Relaxed surfaces of CsRuIrGeAs (Imm2)

Miller indices refer to the conventional cell with roughly a = 4.2 Å, b = 4.2 Å, c = 14.5 Å. A slab's termination, or an adsorbate's site, needn't be the most stable one. Unless it was free, the lattice is the bulk crystal's, which may come from another functional.

A (001) slab (4 As, 4 Cs, 4 Ge, 4 Ir and 4 Ru atoms), relaxed in r2SCAN with the first 11 atoms held:
20
Lattice="5.8344 0 0 0.0643 5.834 0 0 0 30.9943" pbc="T T F"
Cs 0 0 7.272
As 2.917 0 9.274
As 0.032 2.917 9.274
Ru 1.475 1.459 10.542
Ir 4.392 1.459 10.513
Ir 1.507 4.376 10.513
Ru 4.424 4.376 10.542
Ge 0 0 11.814
Ge 2.949 2.917 11.814
Cs 2.917 0 14.247
Cs 0.032 2.917 14.247
As 0 0 16.588
As 2.949 2.917 16.569
Ir 1.477 1.461 17.821
Ru 4.392 1.458 17.849
Ru 1.506 4.376 17.849
Ir 4.421 4.373 17.821
Ge 2.917 0 19.126
Ge 0.032 2.917 19.126
Cs 2.949 2.917 21.222

A (001) slab with H added as an adsorbate (8 As, 8 Cs, 8 Ge, 1 H, 8 Ir and 8 Ru atoms), relaxed in r2SCAN with the first 22 atoms held:
41
Lattice="-5.7701 5.834 0 -5.8986 -5.834 0 0 0 30.9943" pbc="T T F"
Cs -5.834 0 7.272
Cs 0 0 7.272
As -5.867 -2.917 9.274
As -8.752 0 9.274
As -2.917 0 9.274
As -5.802 2.917 9.274
Ru -4.424 -4.376 10.542
Ru -7.309 -1.459 10.542
Ir -4.392 -1.459 10.513
Ru -1.475 -1.459 10.542
Ir -7.277 1.459 10.513
Ru -4.36 1.459 10.542
Ir -1.443 1.459 10.513
Ir -4.328 4.376 10.513
Ge -2.949 -2.917 11.814
Ge -5.834 0 11.814
Ge 0 0 11.814
Ge -2.885 2.917 11.814
Cs -5.867 -2.917 14.247
Cs -8.752 0 14.247
Cs -2.917 0 14.247
Cs -5.802 2.917 14.247
As -5.893 -5.821 16.598
As -8.77 -2.914 16.587
As -2.963 -2.92 16.587
As -5.84 -0.013 16.598
Ru -7.262 1.477 17.848
Ir -4.371 1.472 17.811
Ir -7.233 4.362 17.811
Ru -4.343 4.357 17.848
Ru -7.323 -4.36 17.868
Ir -4.449 -4.346 17.86
Ir -7.284 -1.488 17.86
Ru -4.41 -1.474 17.868
Ge -8.752 0 19.053
Ge -2.917 0 19.072
Ge -5.867 -2.917 19.245
Ge -5.802 2.917 19.162
H -8.752 0 20.654
Cs -8.698 2.934 21.238
Cs -2.906 2.9 21.238

A (001) slab with H added as an adsorbate (8 As, 8 Cs, 8 Ge, 1 H, 8 Ir and 8 Ru atoms), relaxed in r2SCAN with the first 22 atoms held:
41
Lattice="-5.7701 5.834 0 -5.8986 -5.834 0 0 0 30.9943" pbc="T T F"
Cs -5.834 0 7.272
Cs 0 0 7.272
As -5.867 -2.917 9.274
As -8.752 0 9.274
As -2.917 0 9.274
As -5.802 2.917 9.274
Ru -4.424 -4.376 10.542
Ru -7.309 -1.459 10.542
Ir -4.392 -1.459 10.513
Ru -1.475 -1.459 10.542
Ir -7.277 1.459 10.513
Ru -4.36 1.459 10.542
Ir -1.443 1.459 10.513
Ir -4.328 4.376 10.513
Ge -2.949 -2.917 11.814
Ge -5.834 0 11.814
Ge 0 0 11.814
Ge -2.885 2.917 11.814
Cs -5.867 -2.917 14.247
Cs -8.752 0 14.247
Cs -2.917 0 14.247
Cs -5.802 2.917 14.247
As -2.934 -2.88 16.576
As -5.835 0.011 16.57
As -0.014 -0.01 16.558
As -2.892 2.894 16.574
Ir -4.42 -4.363 17.767
Ir -7.308 -1.475 17.793
Ru -4.392 -1.451 17.837
Ru -7.265 1.49 17.842
Ir -4.367 1.466 17.825
Ru -4.331 4.363 17.834
Ir -1.467 -1.43 17.941
Ru -1.433 1.433 17.914
H -1.072 -0.055 18.907
Ge -5.847 -2.908 19.115
Ge -8.752 0.007 19.068
Ge -5.779 2.897 19.197
Ge -3.096 0.011 19.279
Cs -8.751 -2.857 21.255
Cs -8.727 2.875 21.259

A (001) slab with H added as an adsorbate (8 As, 8 Cs, 8 Ge, 1 H, 8 Ir and 8 Ru atoms), relaxed in r2SCAN with the first 22 atoms held:
41
Lattice="-5.7701 5.834 0 -5.8986 -5.834 0 0 0 30.9943" pbc="T T F"
Cs -2.949 -2.917 7.269
Cs -2.885 2.917 7.269
Ge -5.867 -2.917 9.366
Ge -8.752 0 9.366
Ge -2.917 0 9.366
Ge -5.802 2.917 9.366
Ru -4.392 -1.459 10.645
Ru -7.277 1.459 10.645
Ru -1.443 1.459 10.645
Ru -4.328 4.376 10.645
Ir -4.424 -4.376 10.674
Ir -7.309 -1.459 10.674
Ir -1.475 -1.459 10.674
Ir -4.36 1.459 10.674
As -2.949 -2.917 11.912
As -5.834 0 11.912
As 0 0 11.912
As -2.885 2.917 11.912
Cs -5.867 -2.917 14.247
Cs -8.752 0 14.247
Cs -2.917 0 14.247
Cs -5.802 2.917 14.247
Ge -2.951 -2.915 16.636
Ge -2.882 2.914 16.644
Ge -5.838 0.003 16.654
Ge -5.768 5.832 16.68
Ru -7.283 -1.464 17.936
Ru -4.354 1.432 17.936
Ru -4.422 -4.373 17.982
Ru -1.477 -1.46 17.982
Ir -7.272 1.454 17.954
Ir -1.446 1.462 17.957
Ir -4.32 4.367 17.966
Ir -4.353 -1.498 18.1
H -3.394 -2.467 18.965
As -8.734 -0.021 19.214
As -5.781 2.899 19.214
As -5.945 -2.945 19.288
As -2.889 0.078 19.288
Cs -5.731 5.794 21.248
Cs -5.838 0.004 21.251

A (001) slab with CO added as an adsorbate (8 As, 1 C, 8 Cs, 8 Ge, 8 Ir, 1 O and 8 Ru atoms), relaxed in r2SCAN with the first 22 atoms held:
42
Lattice="-5.7701 5.834 0 -5.8986 -5.834 0 0 0 30.9943" pbc="T T F"
Cs -5.834 0 7.272
Cs 0 0 7.272
As -5.867 -2.917 9.274
As -8.752 0 9.274
As -2.917 0 9.274
As -5.802 2.917 9.274
Ru -4.424 -4.376 10.542
Ru -7.309 -1.459 10.542
Ir -4.392 -1.459 10.513
Ru -1.475 -1.459 10.542
Ir -7.277 1.459 10.513
Ru -4.36 1.459 10.542
Ir -1.443 1.459 10.513
Ir -4.328 4.376 10.513
Ge -2.949 -2.917 11.814
Ge -5.834 0 11.814
Ge 0 0 11.814
Ge -2.885 2.917 11.814
Cs -5.867 -2.917 14.247
Cs -8.752 0 14.247
Cs -2.917 0 14.247
Cs -5.802 2.917 14.247
As -2.98 -2.886 16.524
As -5.816 -0.019 16.477
As -2.915 2.947 16.61
As -5.768 5.832 16.685
Ru -7.273 1.454 17.668
Ir -7.328 -1.437 17.803
Ru -4.409 -1.441 17.821
Ir -4.382 1.478 17.803
Ru -1.469 1.485 17.839
Ir -10.145 1.473 17.868
Ir -7.26 4.326 17.868
Ru -4.394 4.442 18.248
Ge -5.872 -2.889 19.116
Ge -2.945 0.005 19.116
Ge -8.498 0.146 19.237
Ge -5.951 2.664 19.237
C -4.966 5.021 19.87
O -5.262 5.32 20.971
Cs -3.021 -2.846 21.342
Cs -2.877 2.908 21.307

A (001) slab with CO added as an adsorbate (8 As, 1 C, 8 Cs, 8 Ge, 8 Ir, 1 O and 8 Ru atoms), relaxed in r2SCAN with the first 22 atoms held:
42
Lattice="-5.7701 5.834 0 -5.8986 -5.834 0 0 0 30.9943" pbc="T T F"
Cs -2.949 -2.917 7.269
Cs -2.885 2.917 7.269
Ge -5.867 -2.917 9.366
Ge -8.752 0 9.366
Ge -2.917 0 9.366
Ge -5.802 2.917 9.366
Ru -4.392 -1.459 10.645
Ru -7.277 1.459 10.645
Ru -1.443 1.459 10.645
Ru -4.328 4.376 10.645
Ir -4.424 -4.376 10.674
Ir -7.309 -1.459 10.674
Ir -1.475 -1.459 10.674
Ir -4.36 1.459 10.674
As -2.949 -2.917 11.912
As -5.834 0 11.912
As 0 0 11.912
As -2.885 2.917 11.912
Cs -5.867 -2.917 14.247
Cs -8.752 0 14.247
Cs -2.917 0 14.247
Cs -5.802 2.917 14.247
Ge -5.781 0.052 16.605
Ge -2.916 2.886 16.557
Ge -11.645 0.022 16.74
Ge -8.706 2.928 16.768
Ru -7.307 -1.458 17.738
Ru -4.337 1.48 17.947
Ir -7.328 -4.343 17.974
Ir -10.192 -1.447 17.974
Ir -4.422 -1.421 18.029
Ir -7.239 1.426 18.029
Ru -7.217 4.402 17.987
Ru -10.102 1.548 18.339
As -2.905 0.04 19.248
As -5.761 2.928 19.249
As -6.112 -2.743 19.288
As -8.579 -0.248 19.289
C -3.709 -3.67 19.93
O -3.403 -3.367 21.025
Cs -11.663 0.004 21.297
Cs -5.746 0.084 21.344

A (001) slab with CO added as an adsorbate (8 As, 1 C, 8 Cs, 8 Ge, 8 Ir, 1 O and 8 Ru atoms), relaxed in r2SCAN with the first 22 atoms held:
42
Lattice="-5.7701 5.834 0 -5.8986 -5.834 0 0 0 30.9943" pbc="T T F"
Cs -2.949 -2.917 7.269
Cs -2.885 2.917 7.269
Ge -5.867 -2.917 9.366
Ge -8.752 0 9.366
Ge -2.917 0 9.366
Ge -5.802 2.917 9.366
Ru -4.392 -1.459 10.645
Ru -7.277 1.459 10.645
Ru -1.443 1.459 10.645
Ru -4.328 4.376 10.645
Ir -4.424 -4.376 10.674
Ir -7.309 -1.459 10.674
Ir -1.475 -1.459 10.674
Ir -4.36 1.459 10.674
As -2.949 -2.917 11.912
As -5.834 0 11.912
As 0 0 11.912
As -2.885 2.917 11.912
Cs -5.867 -2.917 14.247
Cs -8.752 0 14.247
Cs -2.917 0 14.247
Cs -5.802 2.917 14.247
Ge -2.926 2.905 16.566
Ge -2.929 -2.89 16.715
Ge -5.777 0.008 16.714
Ge -5.766 5.821 16.688
Ru -7.338 -1.443 17.83
Ir -7.347 -4.368 17.905
Ir -10.203 -1.434 17.963
Ru -1.451 -1.432 18
Ru -4.326 1.449 17.979
Ir -7.242 1.453 18.01
Ru -4.366 -4.285 18.193
Ir -4.358 -1.503 18.224
As -5.751 2.934 19.246
As -6.235 -2.846 19.331
As -8.668 -0.093 19.278
As -2.836 0.085 19.317
C -3.807 -3.058 19.599
O -3.452 -2.963 20.738
Cs -5.751 0.027 21.332
Cs -11.539 0.067 21.314

A (001) slab (8 As, 8 Cs, 8 Ge, 8 Ir and 8 Ru atoms), relaxed in r2SCAN with the first 22 atoms held:
40
Lattice="-5.7701 5.834 0 -5.8986 -5.834 0 0 0 30.9943" pbc="T T F"
Cs -5.834 0 7.272
Cs 0 0 7.272
As -5.867 -2.917 9.274
As -8.752 0 9.274
As -2.917 0 9.274
As -5.802 2.917 9.274
Ru -4.424 -4.376 10.542
Ru -7.309 -1.459 10.542
Ir -4.392 -1.459 10.513
Ru -1.475 -1.459 10.542
Ir -7.277 1.459 10.513
Ru -4.36 1.459 10.542
Ir -1.443 1.459 10.513
Ir -4.328 4.376 10.513
Ge -2.949 -2.917 11.814
Ge -5.834 0 11.814
Ge 0 0 11.814
Ge -2.885 2.917 11.814
Cs -5.867 -2.917 14.247
Cs -8.752 0 14.247
Cs -2.917 0 14.247
Cs -5.802 2.917 14.247
As -5.817 -0.017 16.598
As -8.702 2.9 16.576
As -2.867 2.899 16.577
As -5.754 5.818 16.593
Ir -7.295 -1.48 17.827
Ir -10.174 1.444 17.824
Ir -4.339 1.443 17.827
Ir -7.231 4.355 17.825
Ru -4.31 4.358 17.847
Ru -4.374 -1.476 17.854
Ru -7.26 1.441 17.852
Ru -1.425 1.441 17.854
Ge -5.848 -2.935 19.13
Ge -8.735 -0.016 19.13
Ge -2.9 -0.019 19.131
Ge -5.787 2.9 19.13
Cs -8.7 2.896 21.229
Cs -2.871 2.902 21.225
